Relaxed point defects in Cu2ZnSiTe2S2 (Fmm2)

Each is one defect in a periodic cell, named by the atoms that it adds and removes. Nearby atoms may have rearranged, and its site needn't be the most stable one. Unless it was free, the lattice is the bulk crystal's, which may come from another functional.

One S vacancy (Cu12S11Si6Te12Zn6, charge -2), loosely relaxed in r2SCAN:
47
Lattice="-3.9277 8.046 5.5754 -3.9277 8.046 -5.5754 -7.8554 -8.046 0" pbc="T T T"
Cu -10.261 1.948 -5.395
S -5.714 3.949 -4.467
S -6.162 8.022 -4.515
S -10.073 3.997 -4.388
Zn -11.53 0.305 -3.833
Si -7.651 -0.148 -3.507
Si -7.925 8 -3.267
Zn -7.83 3.901 -3.212
Si -3.912 4.009 -3.207
Si -11.844 4.058 -3.093
Te -7.863 1.776 -1.772
Te -3.891 6.115 -1.846
Te -7.796 -1.989 -1.711
Te -11.841 1.997 -1.678
Te -7.859 6.016 -1.719
Te -7.889 9.971 -1.721
Te -3.964 2.089 -1.579
Te -11.891 5.97 -1.421
Cu -9.855 -2.04 -0.115
Cu -9.842 1.961 -0.067
Cu -5.829 5.958 -0.12
Cu -5.92 -2.073 0.012
Cu -6.012 1.944 -0.022
Cu -1.953 2.025 0.023
Cu -9.765 5.983 -0.027
Cu -9.823 9.987 -0.036
Cu -5.94 9.97 -0.029
Cu -9.724 14.031 -0.005
Cu -13.355 7.808 0.698
S -9.668 -4.003 1.118
S -5.864 -0.062 1.147
S -9.95 -0.048 1.1
S -9.639 3.939 1.094
S -6.087 3.97 1.123
S -5.718 7.937 1.072
S -9.582 7.99 1.108
S -6.131 11.978 1.059
Zn -11.907 4.046 2.269
Zn -3.955 4.06 2.349
Si -3.924 7.97 2.328
Si -7.889 3.95 2.412
Zn -7.904 -0.059 2.497
Zn -7.678 8.014 2.452
Te -11.868 1.957 3.777
Te -7.802 5.896 3.997
Te -3.82 6.098 3.953
Te -8.024 2.018 4.114

One S vacancy (Cu12S11Si6Te12Zn6, charge -1, atomic moments summing to 0.7 μB), relaxed in r2SCAN:
47
Lattice="-3.9277 8.046 5.5754 -3.9277 8.046 -5.5754 -7.8554 -8.046 0" pbc="T T T"
Cu -10.144 1.887 -5.398
S -5.701 3.972 -4.48
S -6.142 8.033 -4.505
S -10.092 3.99 -4.4
Zn -11.498 0.241 -3.756
Si -7.788 -0.119 -3.485
Si -7.906 8.008 -3.255
Zn -7.821 3.918 -3.224
Si -3.893 4.01 -3.229
Si -11.876 4.061 -3.114
Te -3.889 6.125 -1.873
Te -7.888 1.791 -1.77
Te -7.814 -1.97 -1.724
Te -11.822 1.992 -1.709
Te -7.829 6.022 -1.705
Te -7.891 9.965 -1.691
Te -3.97 2.101 -1.599
Te -11.869 5.999 -1.448
Cu -9.86 -2.022 -0.136
Cu -9.844 1.968 -0.065
Cu -5.81 5.965 -0.093
Cu -5.921 -2.074 0.014
Cu -5.995 1.955 -0.021
Cu -2.007 2.036 0.036
Cu -9.747 5.978 -0.026
Cu -9.824 10.005 -0.024
Cu -5.923 9.956 -0.034
Cu -9.731 14.053 -0.016
Cu -13.416 7.596 0.528
S -9.701 -3.983 1.119
S -5.836 -0.053 1.139
S -9.961 -0.04 1.107
S -9.638 3.946 1.103
S -6.07 3.974 1.136
S -5.712 7.944 1.099
S -9.73 7.991 1.091
S -6.078 11.962 1.068
Zn -11.864 4.008 2.306
Si -7.882 3.972 2.407
Zn -3.937 4.061 2.395
Zn -7.774 8.035 2.427
Si -3.918 7.97 2.357
Zn -7.894 -0.039 2.459
Te -11.858 1.926 3.862
Te -7.822 5.926 3.981
Te -3.756 6.117 4.015
Te -7.986 2.031 4.082

One Te vacancy (Cu12S12Si6Te11Zn6, charge -2), relaxed in r2SCAN:
47
Lattice="-3.9277 8.046 5.5754 -3.9277 8.046 -5.5754 -7.8554 -8.046 0" pbc="T T T"
S -9.988 3.987 -4.448
S -5.748 3.968 -4.425
Zn -11.846 1.076 -3.831
Si -7.758 -0.059 -3.28
Zn -7.953 4.014 -3.263
Si -7.979 7.982 -3.276
Si -3.971 4.151 -3.134
Si -11.784 3.467 -3.015
Te -3.923 6.256 -1.814
Te -8.001 1.913 -1.693
Te -11.782 5.855 -1.706
Te -7.876 6.067 -1.651
Te -7.641 9.969 -1.708
Te -7.85 -1.97 -1.647
Te -3.951 2.15 -1.605
Cu -9.929 -2.088 -0.062
Cu -6.021 2.019 -0.066
Cu -9.873 6.039 -0.053
Cu -5.8 6.005 -0.104
Cu -9.63 10.056 -0.075
Cu -5.938 -2.037 0.036
Cu -1.913 2.01 0.047
Cu -13.661 6.009 -0.022
Cu -13.692 10.055 0.01
Cu -9.862 13.976 0.012
Cu -9.607 1.94 0.28
Cu -6.136 9.99 0.353
S -2.385 -0.082 0.997
S -9.627 -4.038 1.128
S -10.013 -0.07 1.114
S -5.892 0.001 1.115
S -9.64 4.016 1.1
S -6.004 4.036 1.097
S -13.402 8.001 1.065
S -5.713 7.958 1.137
S -9.831 8.053 1.105
S -6.082 12.077 1.146
Zn -11.785 4.02 2.339
Zn -3.829 4.044 2.316
Si -7.813 4.039 2.352
Si -3.923 8.019 2.403
Zn -7.82 8.112 2.404
Zn -7.898 -0.07 2.467
Te -11.744 1.95 3.916
Te -7.769 2.084 3.927
Te -7.871 5.985 3.932
Te -3.929 6.077 3.989

One Te vacancy (Cu12S12Si6Te11Zn6, charge -1, atomic moments summing to 0.6 μB), loosely relaxed in r2SCAN:
47
Lattice="-3.9277 8.046 5.5754 -3.9277 8.046 -5.5754 -7.8554 -8.046 0" pbc="T T T"
S -9.568 -0.02 -4.505
S -9.971 3.994 -4.514
S -6.174 8.011 -4.523
S -5.741 3.988 -4.442
Zn -11.836 1.044 -3.665
Si -7.82 -0.017 -3.27
Zn -7.918 4.04 -3.274
Si -7.905 8.019 -3.25
Si -11.785 3.499 -3.217
Si -3.977 4.161 -3.133
Te -3.935 6.262 -1.806
Te -8.046 1.95 -1.694
Te -11.788 5.713 -1.681
Te -7.887 6.083 -1.655
Te -7.612 10.004 -1.693
Te -7.861 -1.927 -1.645
Te -3.994 2.141 -1.62
Cu -9.937 -2.063 -0.09
Cu -6.051 2 -0.061
Cu -5.821 6 -0.105
Cu -9.62 10.057 -0.061
Cu -5.917 -2.014 0.008
Cu -1.953 1.996 -0.018
Cu -13.694 6.026 -0.024
Cu -9.879 6.021 -0.043
Cu -9.852 14.024 0.009
Cu -9.559 1.932 0.352
Cu -6.162 10.003 0.412
S -9.646 -4.037 1.051
S -9.987 -0.09 1.144
S -5.817 -0.007 1.128
S -9.634 4.017 1.145
S -6.006 4.022 1.09
S -9.906 8.045 1.094
S -5.722 7.958 1.14
S -6.081 12.098 1.169
Zn -3.845 4.046 2.301
Zn -11.795 4.042 2.384
Si -7.798 4.011 2.366
Si -3.925 8.002 2.398
Zn -7.87 8.093 2.386
Zn -7.846 -0.165 2.481
Te -11.747 1.934 3.917
Te -7.736 2.037 3.919
Te -7.862 5.971 3.928
Te -3.931 6.065 3.97
Cu -9.738 1.998 5.53

One Cu vacancy (Cu11S12Si6Te12Zn6, charge -1), loosely relaxed in r2SCAN:
47
Lattice="-3.9277 8.046 5.5754 -3.9277 8.046 -5.5754 -7.8554 -8.046 0" pbc="T T T"
S -9.619 -0.055 -4.495
S -5.739 4.007 -4.464
S -10.015 4.069 -4.502
S -6.036 8.054 -4.464
Zn -11.677 0.012 -3.251
Zn -7.953 3.998 -3.261
Si -7.878 -0.045 -3.238
Si -3.931 4.013 -3.224
Si -11.752 4.065 -3.237
Si -7.845 8.051 -3.227
Te -7.852 1.925 -1.672
Te -11.79 2.093 -1.67
Te -3.927 5.979 -1.669
Te -7.868 6.084 -1.68
Te -7.848 -1.969 -1.639
Te -3.893 2.072 -1.647
Te -11.795 5.991 -1.643
Te -7.894 9.99 -1.65
Cu -9.914 10.063 -0.052
Cu -9.84 -2.017 -0.007
Cu -5.904 -1.958 0.02
Cu -1.976 -2.015 -0.001
Cu -9.83 2.016 -0.011
Cu -5.89 2.03 -0.038
Cu -1.889 2.006 -0.045
Cu -13.764 5.989 0.01
Cu -9.825 6.037 -0.01
Cu -5.912 6.048 -0.036
Cu -5.919 10.046 -0.036
S -9.656 -4.031 1.112
S -9.995 0 1.105
S -5.733 0.034 1.118
S -9.634 4.023 1.103
S -6.03 4.041 1.084
S -5.738 8.039 1.091
S -9.97 8.052 1.109
S -6.035 12.038 1.125
Zn -3.919 4.017 2.345
Zn -7.857 8.043 2.348
Zn -7.858 0.07 2.403
Zn -11.771 3.947 2.419
Si -7.826 4.011 2.36
Si -3.946 8.062 2.37
Te -7.855 5.98 3.921
Te -3.934 6.08 3.917
Te -11.64 1.89 3.987
Te -7.985 2.136 3.962

One Zn vacancy (Cu12S12Si6Te12Zn5, charge -2), loosely relaxed in r2SCAN:
47
Lattice="-3.9277 8.046 5.5754 -3.9277 8.046 -5.5754 -7.8554 -8.046 0" pbc="T T T"
Cu -9.798 2.016 -5.51
Cu -5.925 6.04 -5.506
S -6.231 8.058 -4.474
S -5.723 4.005 -4.44
S -9.962 4.051 -4.445
Si -7.758 -0.001 -3.279
Si -7.951 8.055 -3.269
Si -11.77 3.962 -3.157
Zn -7.844 4.026 -3.2
Si -3.924 4.085 -3.149
Te -11.792 1.888 -1.851
Te -3.918 6.16 -1.841
Te -7.867 -1.944 -1.674
Te -7.861 1.932 -1.656
Te -7.857 6.119 -1.651
Te -7.85 9.998 -1.662
Te -3.919 2.094 -1.628
Te -11.79 5.94 -1.629
Cu -9.95 -2.018 -0.072
Cu -9.964 2.022 -0.081
Cu -5.779 6.042 -0.085
Cu -5.78 10.064 -0.084
Cu -5.932 -2.001 -0.029
Cu -5.924 2.024 -0.023
Cu -9.806 6.023 -0.018
Cu -9.801 10.064 -0.017
Cu -2.003 2.032 0.067
Cu -13.733 6.025 0.061
S -9.644 -3.988 1.121
S -10 0.008 1.11
S -5.876 0.001 1.118
S -9.659 3.989 1.091
S -6.031 4.057 1.09
S -13.396 8.041 1.083
S -9.824 8.046 1.116
S -5.703 8.039 1.109
S -6.046 12.032 1.122
Si -7.847 4.023 2.336
Si -11.779 0.004 2.387
Zn -7.927 -0.016 2.391
Zn -11.798 3.997 2.368
Zn -3.902 4.05 2.365
Zn -7.776 8.057 2.388
Te -7.866 2.092 3.931
Te -7.84 5.954 3.931
Te -11.775 1.937 3.987
Te -3.935 6.115 3.982

One Zn vacancy (Cu12S12Si6Te12Zn5, charge -1, atomic moments summing to 0.7 μB), loosely relaxed in r2SCAN:
47
Lattice="-3.9277 8.046 5.5754 -3.9277 8.046 -5.5754 -7.8554 -8.046 0" pbc="T T T"
Cu -9.79 2.011 -5.525
Cu -5.928 6.046 -5.519
S -9.967 4.04 -4.453
S -5.728 4.005 -4.452
Si -7.776 -0.001 -3.281
Si -7.941 8.058 -3.273
Si -11.769 3.972 -3.172
Zn -7.847 4.025 -3.219
Si -3.936 4.072 -3.168
Te -11.784 1.863 -1.875
Te -3.92 6.173 -1.863
Te -7.892 -1.942 -1.657
Te -7.827 6.112 -1.653
Te -7.814 10 -1.651
Te -7.883 1.94 -1.649
Te -3.944 2.101 -1.623
Te -11.765 5.939 -1.627
Cu -9.973 -2.019 -0.072
Cu -9.982 2.028 -0.076
Cu -5.747 6.04 -0.085
Cu -5.735 10.076 -0.084
Cu -5.937 -2 -0.023
Cu -5.934 2.023 -0.015
Cu -13.714 6.022 0.048
Cu -9.781 6.028 -0.022
Cu -9.778 10.057 -0.021
Cu -2.013 2.033 0.06
S -9.649 -3.992 1.125
S -10.012 0.01 1.12
S -5.872 -0.002 1.129
S -2.302 0.014 1.094
S -9.662 3.997 1.101
S -6.04 4.057 1.097
S -13.406 8.038 1.078
S -9.838 8.045 1.127
S -5.702 8.043 1.12
S -6.048 12.04 1.127
Si -7.852 4.021 2.346
Zn -7.93 -0.014 2.391
Zn -11.799 3.994 2.378
Zn -3.907 4.053 2.371
Si -3.929 8.048 2.404
Zn -7.78 8.057 2.389
Te -7.847 2.085 3.936
Te -7.858 5.957 3.933
Te -11.783 1.938 3.992
Te -3.931 6.109 3.988

One Si vacancy (Cu12S12Si5Te12Zn6, charge -4), loosely relaxed in r2SCAN:
47
Lattice="-3.9277 8.046 5.5754 -3.9277 8.046 -5.5754 -7.8554 -8.046 0" pbc="T T T"
S -9.689 -0.001 -4.493
S -9.982 4.026 -4.451
S -5.704 4.006 -4.459
S -6.001 8.038 -4.481
Si -7.888 -0.003 -3.252
Zn -7.839 4.025 -3.293
Si -7.808 8.048 -3.259
Zn -11.766 0 -3.184
Si -11.778 4.019 -3.177
Si -3.92 4.03 -3.172
Te -7.842 -1.977 -1.742
Te -7.842 1.972 -1.718
Te -7.851 6.082 -1.721
Te -7.864 10.017 -1.739
Te -11.786 2.073 -1.572
Te -3.922 2.082 -1.598
Te -11.789 5.966 -1.601
Te -3.912 5.979 -1.562
Cu -6.052 -6.008 -0.06
Cu -9.696 14.049 -0.068
Cu -9.719 -1.978 0.034
Cu -5.923 -2.023 -0.03
Cu -9.753 1.975 0.025
Cu -5.915 2.038 -0.01
Cu -1.82 2.052 -0.042
Cu -13.919 6.003 -0.04
Cu -9.797 6.012 -0.018
Cu -6.013 10.034 0.039
Cu -9.826 10.071 -0.048
Cu -5.973 6.091 0.058
S -9.619 -4.014 1.14
S -9.687 0.002 1.063
S -5.683 -0.013 1.083
S -9.613 4.008 1.112
S -6.072 4.039 1.12
S -10.008 8.053 1.087
S -5.988 8.062 1.097
S -6.074 12.066 1.148
Zn -7.838 -0.023 2.284
Zn -7.865 8.059 2.286
Si -7.848 4.022 2.376
Zn -11.782 3.856 2.497
Zn -3.903 4.181 2.495
Te -11.788 1.748 3.811
Te -3.936 6.287 3.814
Te -7.881 2.059 3.938
Te -7.849 5.974 3.952

One Si vacancy (Cu12S12Si5Te12Zn6, charge -3, atomic moments summing to 0.7 μB), loosely relaxed in r2SCAN:
47
Lattice="-3.9277 8.046 5.5754 -3.9277 8.046 -5.5754 -7.8554 -8.046 0" pbc="T T T"
S -9.687 -0.006 -4.473
S -9.986 4.007 -4.457
S -5.704 4.033 -4.47
S -6.02 8.056 -4.448
Si -7.877 -0.032 -3.25
Zn -7.842 4.032 -3.283
Zn -11.771 0.002 -3.15
Si -11.777 4.005 -3.174
Si -3.916 4.043 -3.178
Si -7.833 8.083 -3.238
Te -7.833 -2.035 -1.745
Te -7.826 1.949 -1.723
Te -7.861 6.1 -1.71
Te -7.864 10.081 -1.722
Te -11.787 2.074 -1.563
Te -3.933 2.087 -1.626
Te -11.778 5.959 -1.62
Te -3.908 5.972 -1.558
Cu -6.039 -6.023 -0.066
Cu -13.89 6.008 -0.056
Cu -9.704 -1.983 0.025
Cu -5.918 -2.027 -0.014
Cu -9.733 1.95 0.009
Cu -5.906 2.044 -0.009
Cu -1.864 2.042 -0.039
Cu -9.804 5.998 -0.009
Cu -5.967 6.094 0.048
Cu -9.829 10.084 -0.035
Cu -6.009 10.029 0.058
S -9.624 -4.023 1.127
S -9.708 -0.015 1.072
S -5.688 -0.001 1.079
S -9.61 3.982 1.103
S -6.062 4.048 1.116
S -10.009 8.05 1.077
S -5.977 8.054 1.108
S -6.06 12.073 1.126
Zn -7.838 -0.021 2.27
Zn -7.876 8.053 2.271
Zn -11.753 3.798 2.428
Si -7.842 4.016 2.377
Zn -3.893 4.254 2.434
Te -11.805 1.69 3.855
Te -7.874 2.06 3.935
Te -7.858 5.972 3.946
Te -3.946 6.373 3.866
Cu -5.808 6.031 5.526

One interstitial S atom (Cu12S13Si6Te12Zn6, charge -2), loosely relaxed in r2SCAN:
49
Lattice="-3.9277 8.046 5.5754 -3.9277 8.046 -5.5754 -7.8554 -8.046 0" pbc="T T T"
Cu -5.88 6.047 -5.504
S -9.833 3.553 -4.462
S -9.608 0.009 -4.371
S -5.807 3.991 -4.425
S -5.701 8.082 -4.43
Si -11.611 4.408 -3.271
Si -7.597 8.193 -3.316
Si -7.771 -0.03 -3.159
Zn -7.891 3.916 -3.185
Si -4.008 4.014 -3.181
Zn -11.628 0.085 -3.052
Te -7.963 -2.138 -1.874
Te -7.941 6.149 -1.801
Te -11.713 2.207 -1.62
Te -3.856 2.159 -1.575
Te -3.992 5.982 -1.614
Te -7.749 10.017 -1.603
Te -7.751 1.866 -1.514
Te -11.912 5.811 -1.087
Cu -6.056 -2.745 -0.326
Cu -6.059 6.153 -0.09
Cu -9.901 -2.09 -0.003
Cu -9.811 1.989 0.036
Cu -1.795 2.037 0.001
Cu -9.772 10.055 0.007
Cu -5.791 10.066 0.003
Cu -5.787 2.352 0.066
Cu -9.7 6.125 0.066
Cu -14.022 6.096 0.244
S -5.131 0.363 0.868
S -10.165 -0.038 1.115
S -9.451 4.033 1.083
S -5.889 8.081 1.147
S -6.26 12.051 1.084
S -9.611 -4.037 1.163
S -5.944 4.242 1.196
S -9.88 8.098 1.191
S -7.068 -1.747 1.45
Zn -11.781 3.996 1.969
Si -7.742 4.021 2.409
Zn -3.791 4.034 2.393
Si -4.083 8.052 2.351
Zn -7.889 8.067 2.53
Zn -8.344 -0.316 2.652
Te -7.688 1.923 3.801
Te -11.732 2.017 3.791
Te -3.972 6.136 3.939
Te -7.884 5.932 4.061
Cu -9.712 1.759 5.32

One interstitial S atom (Cu12S13Si6Te12Zn6, charge -1, atomic moments summing to 0.8 μB), relaxed in r2SCAN:
49
Lattice="-3.9277 8.046 5.5754 -3.9277 8.046 -5.5754 -7.8554 -8.046 0" pbc="T T T"
Cu -5.84 6.029 -5.527
S -9.784 3.64 -4.495
S -9.61 0.018 -4.383
S -5.733 3.985 -4.442
S -5.715 8.057 -4.441
Si -11.643 4.342 -3.269
Si -7.605 8.143 -3.336
Si -7.777 0.011 -3.171
Zn -7.834 3.964 -3.19
Si -3.941 4.01 -3.182
Zn -11.642 0.093 -3.079
Te -7.959 6.152 -1.773
Te -7.934 -2.02 -1.744
Te -11.723 2.215 -1.653
Te -7.774 10.003 -1.654
Te -3.858 2.135 -1.58
Te -3.981 5.984 -1.635
Te -7.776 1.914 -1.544
Te -11.959 5.861 -1.142
Cu -5.948 -2.49 -0.203
Cu -6.053 6.124 -0.104
Cu -9.93 -2.072 0.015
Cu -9.83 2.019 0.006
Cu -1.831 2.025 0.015
Cu -9.765 10.045 0
Cu -5.828 10.054 -0.047
Cu -5.821 2.244 0.058
Cu -9.775 6.089 0.061
Cu -14.003 6.05 0.3
S -5.111 0.241 0.772
S -9.621 -4.034 1.145
S -10.193 -0.005 1.08
S -9.542 4.027 1.107
S -5.985 4.181 1.139
S -5.881 8.071 1.115
S -6.115 12.019 1.136
S -9.892 8.088 1.18
S -7.071 -1.763 1.586
Zn -11.746 4.002 2.223
Si -4.094 8.051 2.346
Si -7.772 3.994 2.368
Zn -3.83 4.021 2.362
Zn -7.878 8.063 2.485
Zn -8.448 -0.27 2.632
Te -7.69 1.925 3.786
Te -11.733 1.965 3.873
Te -3.947 6.115 3.912
Te -7.826 5.91 3.994
Cu -9.675 1.8 5.371

One interstitial Te atom (Cu12S12Si6Te13Zn6, charge -2), loosely relaxed in r2SCAN:
49
Lattice="-3.9277 8.046 5.5754 -3.9277 8.046 -5.5754 -7.8554 -8.046 0" pbc="T T T"
Cu -9.861 1.919 -5.545
S -10.169 -0.068 -4.401
Zn -7.764 3.836 -3.707
Si -7.847 8.028 -3.469
Si -8.388 0.008 -3.176
Si -11.786 4.035 -3.205
Si -3.83 4.066 -3.19
Zn -4.233 8.056 -3.065
Te -7.846 5.896 -2.261
Te -7.919 10.141 -2.147
Te -7.986 2.056 -1.78
Te -7.96 -1.952 -1.682
Te -11.885 2.125 -1.565
Te -3.961 2.212 -1.486
Te -11.657 5.941 -1.548
Te -4.043 5.961 -1.514
Cu -6.088 2.058 -0.078
Cu -6.193 10.094 -0.144
Cu -9.627 14.076 -0.087
Cu -6.024 -2.011 -0.016
Cu -9.817 -1.904 0.014
Cu -1.87 2.046 -0.045
Cu -9.805 2.058 -0.001
Cu -13.755 6.006 0.001
Cu -9.627 6.027 0.087
Cu -9.714 9.891 0.281
Cu -5.846 6.142 0.414
Te -7.826 7.875 0.393
S -5.772 0.038 0.946
S -2.068 0.01 0.941
S -6.183 -4.054 1.021
S -9.564 -3.979 1.015
S -4.882 8.144 0.992
S -9.381 12.002 0.965
S -6.287 4.049 1.06
S -10.767 8.006 1.057
S -5.996 12.017 1.114
S -9.433 0.07 1.156
S -9.708 4.039 1.158
Zn -3.918 4.172 1.977
Zn -11.791 4.019 2.346
Si -11.226 0.033 2.364
Si -7.948 3.99 2.436
Zn -7.545 0.007 2.52
Zn -7.914 8.059 2.83
Te -3.783 6.05 3.793
Te -11.688 1.95 3.89
Te -7.782 2.084 4.1
Te -7.848 5.865 4.127

One interstitial Te atom (Cu12S12Si6Te13Zn6, charge -1, atomic moments summing to 0.7 μB), loosely relaxed in r2SCAN:
49
Lattice="-3.9277 8.046 5.5754 -3.9277 8.046 -5.5754 -7.8554 -8.046 0" pbc="T T T"
S -10.135 -0.045 -4.483
S -6.015 8.034 -4.542
Zn -7.864 3.959 -3.53
Si -8.298 0.008 -3.329
Si -7.848 8.037 -3.347
Si -11.776 4.03 -3.242
Si -3.835 4.033 -3.187
Zn -4.139 8.063 -3.076
Te -7.849 5.976 -1.975
Te -7.828 10.083 -1.928
Te -7.866 -1.92 -1.798
Te -7.882 1.978 -1.832
Te -11.82 2.149 -1.617
Te -11.722 5.912 -1.605
Te -3.939 5.951 -1.577
Te -3.963 2.309 -1.335
Cu -9.716 -1.945 -0.072
Cu -9.732 2.053 -0.08
Cu -13.841 6.018 -0.089
Cu -6.035 -1.978 -0.002
Cu -6.121 2.049 0.049
Cu -1.823 1.994 -0.005
Cu -6.023 10.015 0.032
Cu -9.581 14.048 0.047
Cu -9.674 6.106 0.058
Cu -6.05 6.125 0.075
Cu -9.625 9.962 0.064
S -10.861 8.075 0.691
S -4.913 8.076 0.702
Te -7.899 7.925 0.867
S -9.562 -3.994 0.999
S -6.14 -4.04 1.004
S -9.522 0.047 1.084
S -5.763 0.02 1.051
S -9.673 4.053 1.085
S -6.204 4.088 1.094
S -9.469 11.988 1.066
S -6.029 12.038 1.074
Zn -3.882 4.059 2.082
Si -11.362 0.014 2.229
Zn -11.784 4.023 2.27
Si -7.937 4.019 2.396
Zn -7.669 -0.005 2.499
Zn -7.86 8.043 3.312
Te -3.895 6.081 3.726
Te -11.762 1.93 3.783
Te -7.826 2.105 4.001
Te -7.812 5.739 4.262
Cu -9.918 1.949 5.509

One interstitial Cu atom (Cu13S12Si6Te12Zn6, charge +1), loosely relaxed in r2SCAN:
49
Lattice="-3.9277 8.046 5.5754 -3.9277 8.046 -5.5754 -7.8554 -8.046 0" pbc="T T T"
Cu -9.875 2.004 -5.543
S -9.668 -0.013 -4.466
S -6.044 8.072 -4.503
Si -7.854 -0.028 -3.252
Si -12.024 3.996 -3.293
Si -7.841 8.111 -3.271
Si -3.797 4.006 -3.223
Zn -3.941 8.038 -3.233
Zn -7.223 4.03 -3.014
Cu -9.588 4.731 -2.421
Te -7.875 1.937 -1.674
Te -11.858 2.073 -1.684
Te -3.98 2.055 -1.681
Te -11.875 5.975 -1.709
Te -3.912 5.963 -1.677
Te -7.862 10.009 -1.655
Te -7.877 -1.931 -1.644
Te -7.704 6.203 -1.607
Cu -2.033 2.023 -0.059
Cu -9.883 2.085 -0.053
Cu -9.823 5.979 -0.131
Cu -9.856 -1.957 -0.015
Cu -5.932 -2.017 0.004
Cu -5.944 1.987 -0.002
Cu -13.774 6.027 0.04
Cu -9.828 10.016 -0.019
Cu -5.915 10.021 -0.005
Cu -5.766 6 0.135
S -2.01 4.03 1.036
S -9.477 12.059 1.021
S -6.283 -4.017 1.096
S -5.734 -0.018 1.107
S -9.981 0.061 1.081
S -9.661 4.031 1.114
S -6.083 3.99 1.123
S -9.983 7.994 1.059
S -5.727 8.034 1.14
S -5.952 12.048 1.092
Zn -7.878 0.062 2.334
Si -11.769 0.034 2.367
Zn -11.745 4.038 2.372
Si -7.875 4.022 2.393
Zn -4.008 4.045 2.368
Zn -7.884 8.013 2.355
Te -11.802 1.97 3.94
Te -3.91 6.122 3.92
Te -7.896 2.084 3.971
Te -7.852 5.962 3.967
Cu -5.861 6.065 5.549

One interstitial Zn atom (Cu12S12Si6Te12Zn7, charge +1, atomic moments summing to 0.6 μB), relaxed in r2SCAN:
49
Lattice="-3.9277 8.046 5.5754 -3.9277 8.046 -5.5754 -7.8554 -8.046 0" pbc="T T T"
Cu -5.936 6.016 -5.546
S -9.908 3.913 -4.541
S -5.878 8.047 -4.474
S -5.747 4.009 -4.449
S -9.681 -0.012 -4.344
Si -11.716 3.932 -3.261
Zn -7.854 3.952 -3.205
Si -3.931 4.051 -3.214
Si -7.656 8.031 -3.239
Zn -11.747 -0.007 -3.108
Si -7.864 -0.001 -3.12
Te -3.912 2.094 -1.671
Te -11.784 5.955 -1.702
Te -7.91 6.077 -1.696
Te -7.879 9.984 -1.683
Te -7.892 -1.947 -1.561
Te -11.798 2.071 -1.584
Te -3.941 5.956 -1.599
Te -7.883 1.932 -1.549
Cu -5.978 6.046 -0.067
Cu -13.832 6.145 -0.076
Cu -5.869 -2.102 -0.025
Cu -5.854 2.035 -0.034
Cu -1.979 2.022 0.019
Cu -9.871 6.049 0.037
Cu -9.847 10.056 0.04
Cu -5.965 10.133 -0.018
Cu -9.875 -1.98 0.102
Cu -9.873 1.987 0.103
S -5.437 -0.035 0.966
S -6.015 4.052 1.046
S -5.984 8.063 1.017
S -9.629 -4.04 1.123
S -9.658 4.038 1.122
S -10.038 8.053 1.13
S -6.072 12.15 1.073
S -10.207 0.005 1.221
Zn -3.894 3.988 2.297
Zn -11.814 4.103 2.335
Si -7.804 4.082 2.289
Si -4.249 8.051 2.277
Zn -7.982 8.067 2.361
Zn -6.964 -0.019 2.625
Zn -9.681 -0.012 3.673
Te -11.879 1.981 3.869
Te -7.825 2.084 3.858
Te -7.853 5.98 3.9
Te -4.057 6.07 3.872
Cu -9.854 1.869 5.474

One interstitial Si atom (Cu12S12Si7Te12Zn6, charge +4), loosely relaxed in r2SCAN:
49
Lattice="-3.9277 8.046 5.5754 -3.9277 8.046 -5.5754 -7.8554 -8.046 0" pbc="T T T"
S -5.791 8.04 -4.578
S -9.609 0.017 -4.466
S -10.201 4.092 -4.386
Si -12.128 3.963 -3.29
Si -9.821 6.046 -3.293
Si -7.485 8.089 -3.287
Zn -11.665 0.041 -3.238
Si -7.826 -0.043 -3.209
Si -3.755 4 -3.217
Zn -6.975 3.74 -2.909
Te -7.77 5.987 -1.785
Te -11.88 6.081 -1.789
Te -11.832 2.11 -1.68
Te -4.01 5.995 -1.698
Te -7.811 9.942 -1.686
Te -7.903 -1.964 -1.63
Te -7.949 1.853 -1.588
Te -3.931 2.056 -1.645
Cu -9.927 -1.989 -0.067
Cu -5.892 -2.005 -0.098
Cu -1.957 2.005 -0.065
Cu -5.949 2.133 -0.116
Cu -9.947 2.097 0.032
Cu -9.722 9.979 0.03
Cu -5.903 10.062 -0.024
Cu -9.654 14.045 -0.043
Cu -9.847 6.044 0.055
Cu -5.79 6.03 0.144
Cu -13.914 6.063 0.166
S -10.244 0.04 0.99
S -2.035 4.016 0.991
S -9.398 12.012 1.004
S -6.097 4.024 1.113
S -9.664 4.055 1.092
S -9.964 8.02 1.107
S -5.891 8.059 1.115
S -5.902 12.062 1.108
S -5.483 -0.07 1.192
Zn -4.032 3.957 2.322
Zn -11.711 4.018 2.368
Si -7.884 4.075 2.368
Zn -7.93 8.023 2.396
Si -4.104 8.052 2.351
Zn -8.752 0.276 2.658
Te -11.77 1.949 3.917
Te -3.841 6.05 3.855
Te -7.766 2.17 3.981
Te -7.768 5.973 3.992
Cu -9.771 1.939 5.484

One interstitial Si atom (Cu12S12Si7Te12Zn6, charge +2), loosely relaxed in r2SCAN:
49
Lattice="-3.9277 8.046 5.5754 -3.9277 8.046 -5.5754 -7.8554 -8.046 0" pbc="T T T"
Cu -5.816 6.08 -5.548
S -5.706 8.113 -4.494
S -9.554 -0.137 -4.447
S -10.18 3.473 -4.442
Si -11.943 3.808 -3.307
Si -7.774 -0.073 -3.18
Zn -11.561 0.04 -3.166
Si -3.759 4.049 -3.218
Si -7.431 8.323 -3.236
Zn -7.196 3.9 -2.959
Te -11.704 5.977 -1.867
Te -7.931 6.161 -1.904
Te -3.895 2.113 -1.658
Te -7.924 -1.999 -1.597
Te -7.914 1.875 -1.6
Te -3.999 5.994 -1.643
Te -11.83 2.047 -1.549
Te -7.751 10.093 -1.545
Cu -6.008 -2.771 -0.162
Cu -5.917 2.346 -0.169
Cu -13.727 6.012 -0.09
Cu -9.932 -2.012 0.018
Cu -1.933 2.034 -0.046
Cu -9.845 6.041 -0.031
Cu -5.979 6.089 -0.027
Cu -9.889 2.065 0.09
Cu -9.751 10.016 0.104
Cu -5.88 10.072 0.096
S -10.244 0.013 1.077
S -1.965 3.999 1.082
S -9.639 4.071 1.11
S -6.096 4.162 1.138
S -9.934 8.003 1.123
S -5.999 8.038 1.125
S -9.451 12.062 1.058
S -5.918 12.113 1.099
S -5.273 0.508 1.164
Si -5.886 -1.521 1.7
Zn -11.717 4.041 2.331
Si -4.196 8.035 2.302
Zn -3.997 4.026 2.354
Si -7.872 4.077 2.405
Zn -7.983 8.008 2.495
Zn -9.092 0.098 3.067
Te -11.8 1.93 3.852
Te -7.654 2.051 3.864
Te -3.945 6.104 3.896
Te -7.876 5.944 4.106
Cu -9.731 1.62 5.273
